Relaxed point defects in Gd3Lu2PbPt2 (I-42m)

Each is one defect in a periodic cell, named by the atoms that it adds and removes. Nearby atoms may have rearranged, and its site needn't be the most stable one. Unless it was free, the lattice is the bulk crystal's, which may come from another functional.

One interstitial H atom (Gd6HLu4Pb2Pt4, net moment 46.1 μB), relaxed in r2SCAN with the lattice free:
17
Lattice="-7.7198 0 0 0 -7.7198 0 11.5797 11.5797 6.9407" pbc="T T T"
Gd -4.97 -2.755 1.57
Lu -1.083 -1.311 1.578
Lu 1.306 1.077 1.578
Gd -2.527 2.521 1.57
Pt 1.175 -1.18 3.432
Pt -0.952 0.947 3.432
Gd 3.971 -0.117 3.463
Pt 2.908 2.68 3.494
Gd 0.112 3.743 3.463
Pt 5.035 4.807 3.494
Lu 5.166 2.549 5.347
Lu 2.777 4.937 5.347
Gd 6.61 6.381 5.355
Gd 1.333 8.825 5.355
Pb 3.971 7.603 6.933
H 3.971 11.463 6.933
Pb 7.831 11.463 6.933
